Relaxed point defects in V5SiC2 (I4/mcm)

Each is one defect in a periodic cell, named by the atoms that it adds and removes. Nearby atoms may have rearranged, and its site needn't be the most stable one. Unless it was free, the lattice is the bulk crystal's, which may come from another functional.

Mg in place of one V atom (C20MgSi10V49), relaxed in r2SCAN:
80
Lattice="8.5505 2.8502 -5.2182 -2.8502 8.5505 -5.2182 -2.8502 8.5505 5.2182" pbc="T T T"
V 3.748 10.501 -9.041
V 6.579 7.666 -6.627
V 4.803 9.457 -6.61
V 1.956 10.514 -6.607
V 3.748 12.298 -6.617
V 5.692 5.705 -5.222
C 2.025 6.538 -5.209
C -0.827 7.716 -5.214
C 4.868 7.727 -5.216
V 2.859 8.553 -5.217
C 0.848 9.384 -5.217
C 3.689 10.573 -5.218
V 0.015 11.399 -5.233
C 2.021 12.236 -5.222
C 4.869 13.42 -5.211
V 2.852 14.253 -5.219
C 0.836 15.083 -5.218
C 3.682 16.272 -5.212
C 2.019 17.934 -5.216
V 7.583 4.731 -3.855
V 4.803 3.745 -3.825
V 1.964 4.815 -3.817
V -1.956 6.594 -3.823
V 3.75 6.597 -3.821
V 0.899 7.656 -3.827
V 6.598 7.674 -3.842
V -0.877 9.447 -3.842
V 4.809 9.45 -3.829
V 1.973 10.51 -3.829
V 3.749 12.297 -3.831
V 0.9 13.357 -3.837
V -0.89 15.149 -3.833
V 1.959 16.208 -3.825
Mg -2.004 12.245 -3.722
Si 2.849 2.854 -2.603
Si 0.005 5.7 -2.605
Si 5.713 5.711 -2.614
Si -2.838 8.56 -2.613
Si 2.857 8.553 -2.61
Si 0.042 11.388 -2.591
Si -2.859 14.291 -2.592
Si 2.85 14.25 -2.613
Si 0.002 17.101 -2.608
V 0.898 3.749 -1.354
V 3.752 4.817 -1.401
V 1.967 6.599 -1.402
V -0.884 7.653 -1.389
V 4.807 7.659 -1.393
V 0.915 9.441 -1.383
V -1.937 10.498 -1.366
V 3.751 10.506 -1.39
V -3.751 12.31 -1.367
V 1.965 12.301 -1.385
V -0.871 13.377 -1.352
V 4.82 13.371 -1.399
V 0.903 15.153 -1.387
V -1.946 16.211 -1.383
C 0.857 1.961 -0.043
C -0.887 3.708 -0.046
C 2.024 4.873 -0.015
V -0.002 5.715 -0.015
C -2.019 6.548 -0.003
C 0.837 7.718 0.001
V 2.856 8.55 0.003
V -2.849 8.557 -0.001
C -0.825 9.385 0.007
C 2.026 10.569 0.011
V 0.009 11.4 0.009
V 5.702 11.39 -0.005
C -2.007 12.242 -0.006
C 3.674 12.22 -0.018
C 0.838 13.42 0.007
V -2.848 14.255 0.008
V -0.89 7.668 1.388
V 0.896 9.448 1.395
V -1.956 10.513 1.394
V -3.741 12.294 1.394
Si -2.849 8.553 2.604
V -1.96 6.608 3.833
V -0.883 9.428 3.814

Mg in place of one Si atom (C20MgSi9V50), relaxed in r2SCAN:
80
Lattice="8.5505 2.8502 -5.2182 -2.8502 8.5505 -5.2182 -2.8502 8.5505 5.2182" pbc="T T T"
V 6.598 7.662 -6.606
V 4.793 9.399 -6.56
V 1.963 10.508 -6.606
V 3.7 12.313 -6.559
V 5.7 5.705 -5.222
C 2.019 6.533 -5.217
C -0.838 7.715 -5.222
C 4.867 7.711 -5.209
V 2.849 8.547 -5.212
C 0.846 9.385 -5.225
C 3.694 10.564 -5.213
V 0.006 11.406 -5.222
C 2.012 12.239 -5.209
C 4.866 13.412 -5.213
V 2.848 14.257 -5.212
C 0.834 15.087 -5.217
C 3.686 16.261 -5.225
C 2.016 17.944 -5.222
V 7.645 4.856 -3.874
V -1.938 6.548 -3.874
V -0.843 9.461 -3.874
V 0.849 19.044 -3.874
V 4.813 3.747 -3.83
V 1.961 4.809 -3.824
V 3.746 6.595 -3.824
V 0.895 7.657 -3.83
V 6.595 7.66 -3.822
V 4.809 9.44 -3.81
V 1.961 10.511 -3.822
V -1.952 12.294 -3.83
V 3.741 12.297 -3.81
V 0.896 13.36 -3.824
V -0.889 15.145 -3.824
V 1.958 16.212 -3.83
Si 2.86 2.856 -2.608
Si 0.003 5.703 -2.608
Si 5.703 5.702 -2.609
Si 2.847 8.548 -2.608
Mg -2.847 8.552 -2.608
Si 0.002 11.402 -2.608
Si -2.843 14.246 -2.608
Si 2.849 14.259 -2.608
Si 0.003 17.102 -2.609
V 0.899 3.747 -1.393
V 3.745 4.815 -1.39
V 1.961 6.589 -1.391
V 4.807 7.657 -1.394
V 0.894 9.446 -1.388
V 3.74 10.509 -1.406
V -3.741 12.293 -1.388
V 1.958 12.299 -1.393
V -0.884 13.361 -1.391
V 4.81 13.366 -1.406
V 0.891 15.144 -1.39
V -1.952 16.206 -1.394
V -0.844 7.642 -1.341
V -1.937 10.555 -1.341
C 0.84 2.011 -0.003
C -0.83 3.695 -0.007
C 2.022 4.867 0.001
V 0.008 5.698 0.006
C -2.009 6.542 0.006
C 0.845 7.716 0.009
V 2.851 8.549 -0.004
V -2.847 8.552 0.042
C -0.838 9.39 0.005
C 2.011 10.569 -0.007
V 0.007 11.407 0.006
C -2.011 12.244 0.009
C 3.694 12.24 -0.003
C 0.838 13.422 0.001
V -2.844 14.25 -0.004
V -0.885 7.658 1.408
V 0.896 9.444 1.396
V -1.953 10.514 1.409
V -3.738 12.295 1.396
Si -2.847 8.552 2.611
V -1.953 6.589 3.812
V -0.884 9.446 3.812
V -2.847 8.552 5.179

Mg in place of one C atom (C19MgSi10V50), relaxed in r2SCAN:
80
Lattice="8.5505 2.8502 -5.2182 -2.8502 8.5505 -5.2182 -2.8502 8.5505 5.2182" pbc="T T T"
V 4.801 13.334 -9.054
V 3.745 10.515 -9.049
Si 5.699 11.398 -7.83
V 6.568 7.679 -6.615
V 4.804 9.463 -6.606
V 1.973 10.502 -6.612
V 3.764 12.307 -6.613
V 5.695 5.701 -5.217
C 2.025 6.533 -5.217
C -0.835 7.693 -5.217
C 4.864 7.727 -5.217
V 2.862 8.553 -5.217
C 0.861 9.341 -5.217
C 3.684 10.586 -5.217
V 0.045 11.262 -5.217
C 2.014 12.219 -5.217
C 4.875 13.43 -5.217
V 2.867 14.254 -5.217
C 0.757 15.005 -5.218
C 3.684 16.266 -5.217
C 2.011 17.922 -5.217
V 2.856 19.927 -5.217
V 4.813 3.75 -3.829
V 1.965 4.813 -3.823
V -1.96 6.581 -3.826
V 3.748 6.598 -3.826
V 0.904 7.648 -3.826
V 6.568 7.679 -3.819
V -0.879 9.407 -3.814
V 4.804 9.463 -3.828
V 1.973 10.502 -3.822
V 3.764 12.306 -3.821
V 1.945 16.194 -3.823
V -2.077 12.169 -3.748
V 1.075 13.325 -3.715
V -0.929 15.323 -3.714
Si 2.848 2.862 -2.578
Si 0.011 5.695 -2.578
Si 5.745 5.724 -2.631
Si 2.875 8.59 -2.628
Si -0.002 11.413 -2.638
Si 5.699 11.398 -2.604
Si -2.839 14.245 -2.638
Si 2.895 14.275 -2.585
Si 0.025 17.141 -2.588
V 0.773 3.618 -1.468
V 3.925 4.775 -1.501
V 1.922 6.772 -1.502
V 4.795 7.644 -1.393
V -0.907 7.676 -1.401
V 0.899 9.464 -1.392
V -1.944 10.506 -1.394
V 3.745 10.515 -1.385
V -3.733 12.302 -1.387
V 1.963 12.3 -1.387
V 4.8 13.333 -1.38
V -0.885 13.363 -1.392
V 0.898 15.148 -1.39
V -1.947 16.199 -1.39
C 0.857 1.975 0.001
C -0.864 3.707 0.001
Mg 2.112 4.963 0.001
V -0.141 5.752 0.001
C -2.066 6.57 0.001
C 0.813 7.714 0.001
V -2.852 8.577 0.001
V 2.849 8.563 0.001
C -0.816 9.393 0.001
C 2.019 10.57 0.001
V 0.013 11.403 0.001
C -2.004 12.236 0.001
C 3.678 12.218 0.001
C 0.839 13.421 0.001
V -2.846 14.252 0.001
V -0.908 7.676 1.403
V 0.899 9.464 1.394
V -1.944 10.506 1.396
V -3.733 12.302 1.389
V -1.96 6.581 3.828
V -0.879 9.407 3.816
